Relaxed point defects in K4SrU3O12 (Im-3m)

Each is one defect in a periodic cell, named by the atoms that it adds and removes. Nearby atoms may have rearranged, and its site needn't be the most stable one. Unless it was free, the lattice is the bulk crystal's, which may come from another functional.

In in place of one Sr atom (InK16O48Sr3U12, charge +1), loosely relaxed in HSE06:
80
Lattice="-8.7023 -8.7023 0 -8.7023 0 -8.7023 0 -8.7023 -8.7023" pbc="T T T"
O -13.052 -13.053 -15.512
K -15.268 -15.268 -15.268
K -10.844 -10.845 -15.267
O -8.705 -8.706 -15.147
O -13.051 -15.512 -13.055
O -15.512 -13.052 -13.054
Sr -13.055 -13.056 -13.055
O -10.599 -13.057 -13.057
O -8.703 -10.858 -13.089
O -13.057 -10.599 -13.055
O -10.857 -8.703 -13.089
U -8.703 -8.704 -13.14
O -6.55 -8.703 -13.093
O -8.702 -6.55 -13.092
O -8.701 -8.703 -11.209
O -8.703 -13.093 -10.857
K -10.854 -10.856 -10.854
K -6.555 -10.855 -10.854
O -13.093 -8.703 -10.857
O -4.317 -8.704 -10.857
K -10.854 -6.554 -10.854
K -6.553 -6.553 -10.854
O -8.704 -4.317 -10.858
K -10.842 -15.268 -10.842
K -15.267 -10.843 -10.842
O -13.056 -13.054 -10.599
O -8.703 -15.147 -8.705
O -10.857 -13.092 -8.703
U -8.703 -13.141 -8.703
O -6.549 -13.091 -8.702
O -8.7 -11.209 -8.704
O -13.09 -10.858 -8.702
O -4.315 -10.858 -8.705
O -15.147 -8.705 -8.704
U -13.14 -8.703 -8.703
O -11.209 -8.7 -8.704
Sr -8.703 -8.704 -8.703
O -6.198 -8.708 -8.702
U -4.266 -8.704 -8.704
O -2.259 -8.704 -8.706
O -13.092 -6.549 -8.701
O -4.316 -6.55 -8.704
O -8.707 -6.199 -8.702
U -4.352 -4.353 -8.705
O -10.858 -4.316 -8.704
U -8.704 -4.267 -8.704
O -6.55 -4.315 -8.704
O -8.704 -2.26 -8.705
O -4.352 -4.353 -6.809
O -8.703 -13.093 -6.551
K -10.854 -10.856 -6.553
K -6.554 -10.855 -6.554
O -13.09 -8.704 -6.55
O -4.312 -8.705 -6.55
K -10.854 -6.554 -6.555
K -6.553 -6.553 -6.553
K -2.141 -6.564 -6.563
O -8.704 -4.314 -6.55
K -6.565 -2.14 -6.564
O -8.706 -8.704 -6.198
U -4.352 -8.705 -4.353
O -4.349 -6.81 -4.354
U -8.704 -4.353 -4.353
O -6.81 -4.351 -4.353
Sr -4.353 -4.353 -4.352
O -1.896 -4.358 -4.355
U -0.002 -4.354 -4.353
O -4.356 -1.897 -4.353
U -4.353 -0.003 -4.353
O -8.704 -10.859 -4.316
O -10.857 -8.705 -4.314
U -8.704 -8.704 -4.267
O -6.55 -8.704 -4.317
O -8.705 -6.55 -4.316
O -8.703 -8.704 -2.26
K -6.566 -6.565 -2.137
K -2.141 -2.14 -2.138
O -4.354 -4.354 -1.897
U -4.353 -4.353 -0.003
In -0.001 -0.002 0

In in place of one Sr atom (InK16O48Sr3U12, atomic moments summing to 1 μB), loosely relaxed in HSE06:
80
Lattice="-8.7023 -8.7023 0 -8.7023 0 -8.7023 0 -8.7023 -8.7023" pbc="T T T"
O -13.052 -13.073 -15.504
K -15.278 -15.268 -15.268
K -10.848 -10.825 -15.287
O -8.694 -8.706 -15.136
O -13.05 -15.504 -13.074
O -15.508 -13.051 -13.054
Sr -13.054 -13.055 -13.054
O -10.6 -13.058 -13.055
O -8.702 -10.865 -13.086
O -10.843 -8.703 -13.079
U -8.702 -8.704 -13.132
O -6.562 -8.703 -13.098
O -8.701 -6.543 -13.088
O -13.056 -10.605 -13.034
O -8.704 -8.704 -11.199
O -8.702 -13.089 -10.865
K -10.848 -10.853 -10.853
O -13.101 -8.703 -10.852
O -4.322 -8.704 -10.932
K -10.849 -6.555 -10.852
O -8.704 -4.321 -10.865
K -10.848 -15.287 -10.823
K -15.278 -10.843 -10.843
K -6.539 -10.83 -10.829
K -6.538 -6.578 -10.83
O -13.054 -13.035 -10.605
O -8.693 -15.137 -8.705
O -10.844 -13.081 -8.703
U -8.701 -13.133 -8.704
O -6.561 -13.097 -8.702
O -8.703 -11.2 -8.704
O -13.099 -10.852 -8.702
O -4.319 -10.933 -8.705
O -15.165 -8.704 -8.703
U -13.151 -8.703 -8.703
O -11.216 -8.7 -8.704
Sr -8.689 -8.704 -8.704
O -6.25 -8.708 -8.703
U -4.274 -8.704 -8.704
O -2.19 -8.705 -8.706
In -0.029 -8.705 -8.704
O -13.099 -6.555 -8.702
O -4.322 -6.475 -8.704
O -8.708 -6.209 -8.703
U -4.352 -4.352 -8.703
O -10.844 -4.327 -8.704
U -8.702 -4.276 -8.704
O -6.562 -4.309 -8.704
O -8.693 -2.272 -8.704
O -4.351 -4.333 -6.801
K -10.849 -10.853 -6.555
K -6.538 -10.83 -6.578
O -13.098 -8.703 -6.555
K -10.849 -6.555 -6.555
K -6.538 -6.578 -6.577
K -2.146 -6.584 -6.583
K -6.575 -2.14 -6.564
O -8.702 -13.088 -6.543
O -4.319 -8.705 -6.475
O -8.703 -4.319 -6.543
O -8.708 -8.704 -6.209
U -4.352 -8.704 -4.352
U -8.702 -4.353 -4.353
O -6.805 -4.351 -4.353
Sr -4.352 -4.352 -4.352
O -1.898 -4.358 -4.355
U 0 -4.353 -4.353
O -4.355 -1.903 -4.372
U -4.352 -0.001 -4.353
O -8.704 -10.866 -4.32
O -10.844 -8.704 -4.325
U -8.702 -8.704 -4.275
O -6.562 -8.705 -4.311
O -4.349 -6.802 -4.334
O -8.703 -6.543 -4.32
O -8.691 -8.704 -2.272
K -6.576 -6.566 -2.138
K -2.145 -2.121 -2.12
O -4.353 -4.374 -1.903
U -4.352 -4.353 -0.001

Y in place of one Sr atom (K16O48Sr3U12Y, atomic moments summing to 1 μB), relaxed in r2SCAN:
80
Lattice="-8.7023 -8.7023 0 -8.7023 0 -8.7023 0 -8.7023 -8.7023" pbc="T T T"
O -13.053 -13.054 -15.479
K -15.231 -15.229 -15.231
K -10.881 -10.881 -15.232
O -8.705 -8.705 -15.123
O -13.052 -15.48 -13.055
O -15.48 -13.052 -13.054
Sr -13.055 -13.055 -13.054
O -10.63 -13.057 -13.056
O -8.702 -10.873 -13.079
O -13.057 -10.63 -13.055
O -10.872 -8.703 -13.078
U -8.703 -8.704 -13.107
O -6.535 -8.704 -13.082
O -8.702 -6.535 -13.08
O -8.7 -8.702 -11.156
K -10.878 -15.233 -10.876
O -8.703 -13.081 -10.873
K -15.233 -10.878 -10.876
K -10.856 -10.858 -10.855
K -6.552 -10.857 -10.854
O -13.081 -8.703 -10.873
O -4.33 -8.704 -10.875
K -10.856 -6.551 -10.855
K -6.552 -6.551 -10.853
O -8.704 -4.329 -10.873
O -13.056 -13.054 -10.63
O -8.705 -15.123 -8.704
O -10.873 -13.082 -8.703
U -8.703 -13.108 -8.703
O -6.534 -13.079 -8.703
O -8.702 -11.157 -8.703
O -13.08 -10.874 -8.702
O -4.327 -10.875 -8.705
O -15.123 -8.708 -8.703
U -13.108 -8.704 -8.703
O -11.156 -8.7 -8.703
Sr -8.702 -8.704 -8.703
O -6.25 -8.707 -8.701
U -4.299 -8.704 -8.704
O -2.284 -8.701 -8.707
O -13.08 -6.534 -8.702
O -4.326 -6.533 -8.704
O -8.706 -6.249 -8.703
U -4.352 -4.353 -8.703
O -10.872 -4.329 -8.704
U -8.704 -4.299 -8.704
O -6.535 -4.326 -8.704
O -8.701 -2.285 -8.706
O -4.352 -4.353 -6.777
K -10.856 -10.858 -6.553
K -6.551 -10.856 -6.553
K -10.854 -6.55 -6.552
K -6.552 -6.552 -6.553
O -8.703 -13.081 -6.534
O -13.079 -8.703 -6.534
O -4.323 -8.705 -6.533
K -2.178 -6.529 -6.53
O -8.704 -4.326 -6.535
K -6.53 -2.179 -6.531
O -8.706 -8.705 -6.25
U -4.353 -8.704 -4.353
O -4.35 -6.778 -4.352
U -8.704 -4.353 -4.353
O -6.777 -4.351 -4.352
Sr -4.353 -4.353 -4.352
O -1.928 -4.357 -4.354
U -0.001 -4.353 -4.353
O -4.355 -1.928 -4.353
U -4.352 -0.002 -4.353
O -8.704 -10.873 -4.328
O -10.872 -8.704 -4.326
U -8.704 -8.704 -4.299
O -6.535 -8.705 -4.329
O -8.705 -6.536 -4.327
O -8.702 -8.705 -2.285
K -6.53 -6.529 -2.176
K -2.176 -2.175 -2.173
O -4.353 -4.354 -1.928
U -4.353 -4.353 -0.001
Y -0.002 -0.002 -0.001

Y in place of one Sr atom (K32O96Sr7U24Y, charge +1), relaxed in r2SCAN:
160
Lattice="8.7023 8.7023 -8.7023 8.7023 8.7023 8.7023 8.7023 -8.7023 -8.7023" pbc="T T T"
O 13.059 -1.926 -13.059
U 13.059 0 -13.059
O 15.25 0 -13.089
O 13.06 1.926 -13.059
O 17.406 2.155 -13.091
K 10.872 -2.178 -10.871
O 13.063 0 -10.884
K 10.871 2.178 -10.871
K 15.236 2.169 -10.879
O 17.404 4.341 -10.884
O 13.048 4.357 -10.627
O 8.703 -6.421 -8.703
U 8.703 -4.414 -8.702
O 10.858 -4.388 -8.701
O 8.703 -2.468 -8.701
O 13.044 -2.182 -8.702
Sr 8.702 0 -8.702
O 11.126 0 -8.702
U 13.054 0 -8.702
O 14.981 0 -8.702
O 13.043 2.182 -8.702
O 17.404 2.423 -8.702
O 8.702 2.468 -8.701
U 8.702 4.414 -8.702
O 10.858 4.389 -8.702
U 13.048 4.356 -8.702
O 15.223 4.361 -8.702
U 17.405 4.351 -8.702
O 19.587 4.361 -8.702
O 17.405 6.279 -8.702
O 8.703 6.421 -8.704
O 13.017 6.547 -8.702
O 21.794 6.547 -8.702
O 10.984 8.701 -8.702
O 19.873 8.701 -8.7
O 13.048 4.357 -6.777
K 6.524 -6.524 -6.524
O 8.703 -4.389 -6.547
K 6.533 -2.178 -6.533
K 10.872 -2.178 -6.533
O 13.063 0 -6.52
K 6.533 2.177 -6.533
K 10.872 2.178 -6.533
K 15.235 2.169 -6.524
O 17.404 4.341 -6.52
O 8.702 4.39 -6.547
K 6.523 6.523 -6.524
K 10.88 6.524 -6.525
K 15.227 6.533 -6.533
K 19.582 6.533 -6.533
O 13.017 8.703 -6.547
O 21.796 8.702 -6.547
O 8.701 8.702 -6.421
O 8.702 0 -6.279
O 17.404 8.702 -6.279
Sr 4.351 -4.351 -4.351
O 6.777 -4.358 -4.357
U 8.702 -4.356 -4.356
O 10.628 -4.356 -4.356
O 8.702 -2.182 -4.361
U 8.702 0 -4.351
O 8.703 2.182 -4.361
Sr 4.351 4.351 -4.351
O 6.777 4.357 -4.357
U 8.702 4.357 -4.357
O 10.628 4.357 -4.357
Sr 13.054 4.351 -4.351
O 8.702 6.547 -4.387
O 13.047 6.777 -4.357
U 8.703 8.702 -4.414
O 10.858 8.703 -4.39
U 13.048 8.702 -4.356
O 15.223 8.702 -4.361
U 17.405 8.702 -4.351
O 19.587 8.702 -4.362
O 13.049 10.628 -4.356
O 4.345 -1.926 -4.345
O 13.058 -1.926 -4.345
U 4.346 0 -4.345
O 6.52 0 -4.341
O 10.884 0 -4.342
U 13.058 0 -4.346
O 15.249 -0.001 -4.312
O 4.346 1.926 -4.345
O 13.059 1.925 -4.345
O 17.405 2.155 -4.313
O 15.479 4.345 -4.345
U 17.404 4.346 -4.345
O 19.33 4.346 -4.345
O 17.404 6.52 -4.341
O 17.405 10.884 -4.342
O 8.704 8.703 -2.468
O 8.702 0 -2.423
O 17.405 8.702 -2.423
K 2.177 -2.177 -2.175
K 6.525 -2.169 -2.169
K 10.88 -2.169 -2.169
O 4.314 0 -2.155
O 13.089 0 -2.155
K 2.177 2.178 -2.177
K 6.525 2.169 -2.169
K 10.88 2.169 -2.169
K 15.228 2.176 -2.176
O 17.405 4.314 -2.155
O 8.702 4.361 -2.182
K 6.534 6.533 -2.177
K 10.872 6.533 -2.177
K 15.236 6.525 -2.169
O 13.044 8.702 -2.182
K 10.872 10.871 -2.177
K 15.236 10.88 -2.169
O 17.404 13.089 -2.155
O 4.346 4.345 -1.925
O 13.059 4.345 -1.925
O 13.059 13.058 -1.925
Y 0 0 0.001
U 4.288 0 0
O 6.234 0.001 0
Sr 8.702 0 0
U 13.117 0 0
O 15.123 0 -0.004
O 4.313 2.155 0.001
O 13.09 2.155 0
O 8.702 2.423 0
U 4.346 4.346 0.001
O 6.521 4.341 0
O 10.885 4.341 0
U 13.059 4.345 0
O 15.25 4.313 0.001
U 8.703 4.351 0
O 8.703 6.279 0
O 13.064 6.52 0
Sr 8.703 8.702 0
O 11.126 8.702 0.001
U 13.054 8.702 0
O 14.981 8.702 0
O 13.063 10.884 0
U 13.059 13.059 0
O 15.249 13.091 0
O 4.346 4.346 1.926
O 13.059 4.345 1.926
O 13.059 13.059 1.926
K 2.178 2.179 2.179
K 6.525 2.169 2.169
K 10.88 2.169 2.169
O 8.702 4.36 2.182
K 6.533 6.533 2.178
K 10.872 6.533 2.178
O 13.044 8.702 2.182
K 10.871 10.871 2.178
O 8.701 8.702 2.469
Sr 4.351 4.351 4.352
O 6.777 4.356 4.357
U 8.702 4.356 4.357
O 10.628 4.357 4.357
O 8.701 6.547 4.389
U 8.702 8.702 4.415
O 10.857 8.703 4.388
O 8.703 8.702 6.421
K 6.524 6.525 6.525

Y in place of one Sr atom (K16O48Sr3U12Y, charge +1), loosely relaxed in HSE06:
80
Lattice="-8.7023 -8.7023 0 -8.7023 0 -8.7023 0 -8.7023 -8.7023" pbc="T T T"
O -13.053 -13.053 -15.507
K -15.229 -15.228 -15.228
K -10.884 -10.884 -15.227
O -8.706 -8.705 -15.103
O -13.052 -15.508 -13.055
O -15.507 -13.053 -13.055
Sr -13.055 -13.055 -13.054
O -10.602 -13.057 -13.057
O -8.703 -10.863 -13.081
O -13.057 -10.602 -13.056
O -10.862 -8.703 -13.08
U -8.703 -8.704 -13.113
O -6.545 -8.704 -13.085
O -8.702 -6.545 -13.084
O -8.7 -8.702 -11.189
K -10.88 -15.231 -10.879
O -8.703 -13.083 -10.862
K -15.229 -10.88 -10.878
K -10.859 -10.859 -10.858
K -6.551 -10.859 -10.859
O -13.084 -8.703 -10.862
O -4.327 -8.704 -10.863
K -10.858 -6.55 -10.859
K -6.549 -6.549 -10.859
O -8.704 -4.327 -10.863
O -13.056 -13.055 -10.602
O -8.706 -15.102 -8.705
O -10.863 -13.085 -8.703
U -8.704 -13.113 -8.703
O -6.544 -13.082 -8.703
O -8.702 -11.19 -8.703
O -13.082 -10.863 -8.703
O -4.324 -10.863 -8.704
O -15.102 -8.709 -8.704
U -13.113 -8.705 -8.703
O -11.19 -8.7 -8.703
Sr -8.704 -8.704 -8.703
O -6.217 -8.707 -8.7
U -4.294 -8.704 -8.704
O -2.305 -8.701 -8.708
O -13.083 -6.545 -8.703
O -4.324 -6.545 -8.704
O -8.706 -6.218 -8.702
U -4.353 -4.353 -8.703
O -10.863 -4.326 -8.704
U -8.704 -4.295 -8.704
O -6.544 -4.324 -8.703
O -8.7 -2.306 -8.706
O -4.352 -4.354 -6.805
O -8.703 -13.084 -6.545
K -10.859 -10.86 -6.55
K -6.55 -10.86 -6.549
O -13.082 -8.704 -6.545
O -4.319 -8.704 -6.545
K -10.859 -6.549 -6.549
K -6.549 -6.548 -6.548
K -2.179 -6.526 -6.525
O -8.703 -4.323 -6.545
K -6.526 -2.18 -6.528
O -8.706 -8.704 -6.218
U -4.352 -8.704 -4.352
O -4.349 -6.806 -4.353
U -8.703 -4.353 -4.353
O -6.805 -4.351 -4.352
Sr -4.353 -4.353 -4.352
O -1.9 -4.357 -4.355
U -0.001 -4.353 -4.352
O -4.355 -1.9 -4.352
U -4.352 -0.001 -4.353
O -8.704 -10.863 -4.325
O -10.862 -8.704 -4.323
U -8.704 -8.704 -4.295
O -6.544 -8.704 -4.326
O -8.704 -6.545 -4.324
O -8.702 -8.705 -2.305
K -6.527 -6.527 -2.178
K -2.179 -2.177 -2.177
O -4.353 -4.354 -1.9
U -4.352 -4.353 -0.001
Y -0.002 -0.002 -0.001

Y in place of one Sr atom (K16O48Sr3U12Y, atomic moments summing to 1 μB), loosely relaxed in HSE06:
80
Lattice="-8.7023 -8.7023 0 -8.7023 0 -8.7023 0 -8.7023 -8.7023" pbc="T T T"
Y -8.704 -8.704 -17.375
O -13.053 -13.054 -15.505
K -15.251 -15.251 -15.22
K -10.86 -10.86 -15.22
O -8.705 -8.704 -15.163
O -13.032 -15.5 -13.055
Sr -13.055 -13.055 -13.055
O -10.61 -13.077 -13.056
O -15.499 -13.033 -13.055
O -8.703 -10.94 -13.075
O -13.076 -10.61 -13.055
O -10.939 -8.703 -13.074
U -8.703 -8.704 -13.105
O -6.468 -8.703 -13.078
O -8.702 -6.468 -13.076
O -8.701 -8.703 -11.136
K -10.876 -15.234 -10.87
K -15.234 -10.877 -10.87
K -10.835 -10.836 -10.873
K -6.573 -10.836 -10.872
K -10.835 -6.572 -10.872
K -6.573 -6.572 -10.872
O -8.703 -13.093 -10.848
O -13.094 -8.703 -10.848
O -4.317 -8.704 -10.848
O -8.704 -4.316 -10.848
O -13.055 -13.055 -10.606
O -8.706 -15.1 -8.711
O -10.869 -13.082 -8.703
U -8.703 -13.113 -8.704
O -6.538 -13.079 -8.703
O -8.702 -11.186 -8.7
O -13.08 -10.87 -8.703
O -4.327 -10.87 -8.705
O -15.099 -8.708 -8.71
U -13.112 -8.704 -8.704
O -11.185 -8.701 -8.701
Sr -8.704 -8.704 -8.717
O -6.222 -8.707 -8.699
U -4.295 -8.704 -8.704
O -2.308 -8.701 -8.712
O -13.08 -6.538 -8.703
O -4.327 -6.538 -8.705
O -8.706 -6.222 -8.7
U -4.352 -4.353 -8.705
O -10.869 -4.328 -8.705
U -8.704 -4.296 -8.704
O -6.538 -4.327 -8.704
O -8.7 -2.309 -8.711
O -4.352 -4.354 -6.803
O -8.703 -13.073 -6.56
K -10.859 -10.86 -6.555
K -6.549 -10.859 -6.555
O -13.071 -8.704 -6.559
O -4.333 -8.705 -6.56
K -10.858 -6.549 -6.555
K -6.549 -6.549 -6.555
O -8.704 -4.335 -6.56
K -2.157 -6.549 -6.518
K -6.549 -2.158 -6.519
O -8.705 -8.704 -6.216
U -4.354 -8.704 -4.352
O -4.37 -6.797 -4.354
U -8.703 -4.355 -4.352
O -6.797 -4.371 -4.353
Sr -4.352 -4.353 -4.352
U -0.001 -4.351 -4.353
O -1.908 -4.337 -4.355
O -4.336 -1.908 -4.354
U -4.351 -0.002 -4.353
O -8.704 -10.861 -4.326
O -10.861 -8.704 -4.324
U -8.704 -8.704 -4.292
O -6.547 -8.705 -4.327
O -8.704 -6.547 -4.326
O -8.702 -8.704 -2.311
K -6.531 -6.531 -2.168
K -2.174 -2.174 -2.168
O -4.354 -4.354 -1.904
U -4.353 -4.353 -0.002

Lu in place of one Sr atom (K16LuO48Sr3U12, atomic moments summing to 1 μB), loosely relaxed in r2SCAN:
80
Lattice="-8.7023 -8.7023 0 -8.7023 0 -8.7023 0 -8.7023 -8.7023" pbc="T T T"
O -13.053 -13.054 -15.48
K -15.241 -15.242 -15.239
K -10.869 -10.87 -15.241
O -8.705 -8.705 -15.148
O -13.052 -15.482 -13.054
O -15.481 -13.053 -13.054
Sr -13.055 -13.055 -13.054
O -10.628 -13.057 -13.056
O -8.702 -10.87 -13.085
O -13.056 -10.629 -13.055
O -10.869 -8.703 -13.084
U -8.703 -8.703 -13.122
O -6.537 -8.704 -13.088
O -8.702 -6.537 -13.087
O -8.7 -8.702 -11.168
K -10.868 -15.244 -10.868
O -8.703 -13.086 -10.872
K -15.242 -10.868 -10.866
K -10.853 -10.853 -10.854
K -6.555 -10.853 -10.854
O -13.087 -8.703 -10.871
O -4.325 -8.704 -10.872
K -10.852 -6.555 -10.853
K -6.555 -6.555 -10.854
O -8.704 -4.324 -10.873
O -13.056 -13.055 -10.628
O -8.705 -15.149 -8.703
O -10.873 -13.088 -8.702
U -8.703 -13.122 -8.703
O -6.535 -13.084 -8.703
O -8.702 -11.165 -8.703
O -13.086 -10.872 -8.702
O -4.322 -10.872 -8.705
O -15.148 -8.707 -8.703
U -13.123 -8.704 -8.703
O -11.167 -8.7 -8.703
Sr -8.704 -8.703 -8.703
O -6.24 -8.707 -8.702
U -4.285 -8.705 -8.704
O -2.259 -8.702 -8.706
O -13.086 -6.536 -8.702
O -4.321 -6.536 -8.705
O -8.706 -6.241 -8.703
U -4.353 -4.353 -8.703
O -10.872 -4.324 -8.704
U -8.704 -4.285 -8.704
O -6.535 -4.321 -8.704
O -8.701 -2.259 -8.705
O -4.352 -4.353 -6.778
K -10.854 -10.854 -6.554
K -6.554 -10.854 -6.554
K -10.853 -6.555 -6.555
K -6.555 -6.554 -6.555
O -8.703 -13.086 -6.535
O -13.085 -8.703 -6.535
O -4.317 -8.705 -6.536
K -2.167 -6.539 -6.537
O -8.704 -4.32 -6.536
K -6.54 -2.167 -6.54
O -8.707 -8.705 -6.24
U -4.352 -8.704 -4.352
O -4.349 -6.779 -4.353
U -8.703 -4.353 -4.353
O -6.778 -4.35 -4.352
Sr -4.352 -4.353 -4.352
O -1.926 -4.358 -4.354
U -0.001 -4.353 -4.352
O -4.356 -1.926 -4.353
U -4.352 -0.002 -4.353
O -8.705 -10.872 -4.322
O -10.872 -8.705 -4.32
U -8.704 -8.704 -4.285
O -6.537 -8.705 -4.323
O -8.705 -6.537 -4.322
O -8.703 -8.705 -2.259
K -6.54 -6.54 -2.166
K -2.166 -2.165 -2.165
O -4.354 -4.354 -1.926
U -4.352 -4.353 -0.001
Lu -0.001 -0.002 -0.001

Lu in place of one Sr atom (K32LuO96Sr7U24, charge +1), relaxed in r2SCAN:
160
Lattice="8.7023 8.7023 -8.7023 8.7023 8.7023 8.7023 8.7023 -8.7023 -8.7023" pbc="T T T"
O 15.252 0 -13.101
O 17.406 2.154 -13.103
O 13.063 0 -10.887
K 15.238 2.167 -10.887
O 17.404 4.341 -10.887
O 13.047 4.358 -10.63
O 10.856 -4.397 -8.704
O 8.702 -2.481 -8.704
O 13.043 -2.182 -8.705
O 11.125 0 -8.704
U 13.054 0 -8.704
O 14.982 0.001 -8.703
O 13.042 2.183 -8.705
O 17.404 2.422 -8.702
O 8.702 2.481 -8.703
O 10.855 4.398 -8.704
U 13.047 4.358 -8.705
O 15.222 4.362 -8.705
U 17.405 4.351 -8.704
O 19.587 4.362 -8.705
O 17.405 6.279 -8.704
O 13.008 6.549 -8.704
O 21.803 6.549 -8.705
O 13.047 4.358 -6.781
O 8.703 -4.398 -6.551
O 8.702 4.399 -6.552
O 13.008 8.703 -6.551
O 21.805 8.702 -6.552
K 10.869 -2.181 -6.538
O 13.066 0 -6.523
K 10.869 2.182 -6.538
K 15.241 2.163 -6.53
O 17.404 4.339 -6.522
K 10.87 6.534 -6.538
K 15.223 6.536 -6.539
K 19.586 6.535 -6.538
O 8.701 8.701 -6.453
O 8.702 0 -6.281
O 17.405 8.702 -6.281
O 17.403 0 -6.225
O 6.777 -4.358 -4.36
U 8.702 -4.357 -4.36
O 10.627 -4.356 -4.359
O 8.702 -2.182 -4.365
U 8.702 0 -4.353
O 8.703 2.183 -4.365
O 6.777 4.357 -4.36
U 8.702 4.358 -4.36
O 10.627 4.358 -4.36
Sr 13.054 4.35 -4.354
O 8.702 6.549 -4.399
O 13.047 6.777 -4.36
O 21.762 6.777 -4.36
U 8.703 8.703 -4.436
O 10.856 8.703 -4.401
U 13.047 8.702 -4.36
O 15.222 8.702 -4.365
U 17.405 8.702 -4.353
O 19.587 8.703 -4.366
U 21.762 8.702 -4.36
O 13.048 10.627 -4.359
O 21.762 10.627 -4.36
O 4.346 -1.924 -4.346
O 13.057 -1.924 -4.346
O 6.519 0 -4.342
O 10.884 0 -4.343
U 13.059 0 -4.347
O 15.251 -0.001 -4.305
O 4.347 1.924 -4.346
O 13.058 1.924 -4.346
O 17.405 2.153 -4.306
O 15.48 4.346 -4.346
U 17.404 4.345 -4.347
O 19.329 4.347 -4.346
O 17.404 6.519 -4.342
O 17.405 10.885 -4.343
O 8.704 8.703 -2.486
O 8.702 0 -2.425
O 17.405 8.702 -2.425
K 2.168 -2.168 -2.17
K 6.521 -2.165 -2.169
K 10.884 -2.166 -2.169
O 4.305 0 -2.155
O 13.097 0 -2.155
K 6.521 2.166 -2.169
K 10.884 2.165 -2.169
K 15.237 2.168 -2.17
O 17.405 4.305 -2.155
O 8.702 4.361 -2.185
K 6.536 6.536 -2.184
K 10.869 6.536 -2.184
K 15.239 6.521 -2.169
K 19.57 6.521 -2.169
O 13.043 8.702 -2.184
K 10.869 10.869 -2.184
K 15.239 10.884 -2.169
K 19.57 10.884 -2.169
O 17.404 13.098 -2.155
O 4.344 4.344 -1.927
O 13.061 4.344 -1.927
O 13.06 13.06 -1.927
O 2.254 -0.001 -0.003
U 4.271 0 -0.002
O 6.221 0.001 -0.002
Sr 8.702 0 -0.002
O 11.184 -0.001 0
U 13.134 0 -0.003
O 15.151 0 -0.006
O 4.304 2.153 -0.002
O 13.1 2.153 -0.002
O 17.405 2.254 -0.004
O 8.702 2.423 -0.002
U 4.345 4.345 -0.003
O 6.52 4.34 -0.003
O 10.885 4.34 -0.003
U 13.06 4.344 -0.003
O 15.252 4.305 -0.002
U 17.405 4.271 -0.002
U 8.703 4.352 -0.002
O 8.703 6.28 0
O 13.065 6.52 -0.003
Sr 8.702 8.702 -0.009
O 11.124 8.702 0.001
U 13.053 8.702 -0.002
O 14.981 8.703 -0.002
Sr 17.404 8.702 -0.002
O 13.064 10.884 -0.003
U 13.06 13.06 -0.002
O 15.251 13.099 -0.002
U 17.404 13.133 -0.003
O 17.405 15.15 -0.005
O 4.345 4.345 1.922
O 13.06 4.344 1.922
O 13.06 13.06 1.922
K 2.168 2.169 2.166
K 6.521 2.167 2.164
K 10.884 2.167 2.164
K 15.236 2.169 2.166
O 8.703 4.363 2.18
K 6.54 6.539 2.172
K 10.865 6.539 2.173
K 15.238 6.521 2.164
O 13.041 8.702 2.18
K 10.865 10.865 2.173
K 15.238 10.884 2.164
K 15.236 15.236 2.166
Sr 4.352 4.352 4.348
Sr 13.052 4.352 4.348
Sr 13.052 13.052 4.348
O 6.778 4.355 4.356
U 8.702 4.357 4.355
O 10.627 4.356 4.356
O 8.702 6.549 4.395
U 8.702 8.702 4.428
O 10.855 8.703 4.394
U 13.047 8.702 4.356
O 8.703 8.701 6.444
K 6.534 6.535 6.532
K 10.871 10.871 6.531
Lu 8.702 8.702 8.699

Lu in place of one Sr atom (K16LuO48Sr3U12, charge +1), loosely relaxed in HSE06:
80
Lattice="-8.7023 -8.7023 0 -8.7023 0 -8.7023 0 -8.7023 -8.7023" pbc="T T T"
O -13.053 -13.053 -15.508
K -15.238 -15.237 -15.237
K -10.873 -10.874 -15.237
O -8.706 -8.705 -15.12
O -13.052 -15.509 -13.055
O -15.509 -13.053 -13.055
Sr -13.054 -13.055 -13.054
O -10.6 -13.057 -13.057
O -8.703 -10.861 -13.085
O -13.056 -10.601 -13.056
O -10.86 -8.703 -13.085
U -8.703 -8.704 -13.121
O -6.547 -8.704 -13.089
O -8.702 -6.547 -13.089
O -8.7 -8.703 -11.196
K -10.871 -15.24 -10.87
O -8.703 -13.088 -10.861
K -15.239 -10.871 -10.869
K -10.856 -10.857 -10.856
K -6.553 -10.857 -10.856
O -13.089 -8.703 -10.86
O -4.323 -8.704 -10.861
K -10.856 -6.552 -10.856
K -6.552 -6.551 -10.857
O -8.704 -4.323 -10.862
O -13.056 -13.054 -10.6
O -8.706 -15.119 -8.705
O -10.861 -13.089 -8.703
U -8.704 -13.122 -8.704
O -6.546 -13.087 -8.703
O -8.702 -11.196 -8.703
O -13.087 -10.861 -8.703
O -4.32 -10.861 -8.704
O -15.119 -8.708 -8.704
U -13.122 -8.704 -8.703
O -11.196 -8.7 -8.704
Sr -8.704 -8.705 -8.704
O -6.211 -8.707 -8.7
U -4.286 -8.705 -8.704
O -2.289 -8.701 -8.707
O -13.088 -6.547 -8.702
O -4.319 -6.547 -8.704
O -8.706 -6.211 -8.702
U -4.352 -4.352 -8.703
O -10.861 -4.322 -8.704
U -8.704 -4.287 -8.704
O -6.546 -4.32 -8.704
O -8.701 -2.29 -8.706
O -4.352 -4.354 -6.806
K -10.857 -10.858 -6.552
K -6.552 -10.857 -6.551
K -10.856 -6.552 -6.552
K -6.551 -6.55 -6.551
O -8.703 -13.088 -6.547
O -13.086 -8.703 -6.547
O -4.315 -8.704 -6.547
K -2.17 -6.535 -6.534
O -8.704 -4.319 -6.546
K -6.536 -2.17 -6.537
O -8.706 -8.704 -6.212
U -4.352 -8.704 -4.352
O -4.349 -6.807 -4.353
U -8.703 -4.353 -4.353
O -6.806 -4.351 -4.352
Sr -4.352 -4.353 -4.352
O -1.898 -4.358 -4.355
U -0.001 -4.353 -4.352
O -4.355 -1.898 -4.353
U -4.352 -0.001 -4.352
O -8.704 -10.862 -4.321
O -10.861 -8.704 -4.318
U -8.704 -8.704 -4.287
O -6.546 -8.704 -4.322
O -8.704 -6.547 -4.32
O -8.702 -8.705 -2.289
K -6.537 -6.536 -2.169
K -2.169 -2.168 -2.168
O -4.354 -4.354 -1.897
U -4.352 -4.352 0
Lu -0.002 -0.002 -0.001
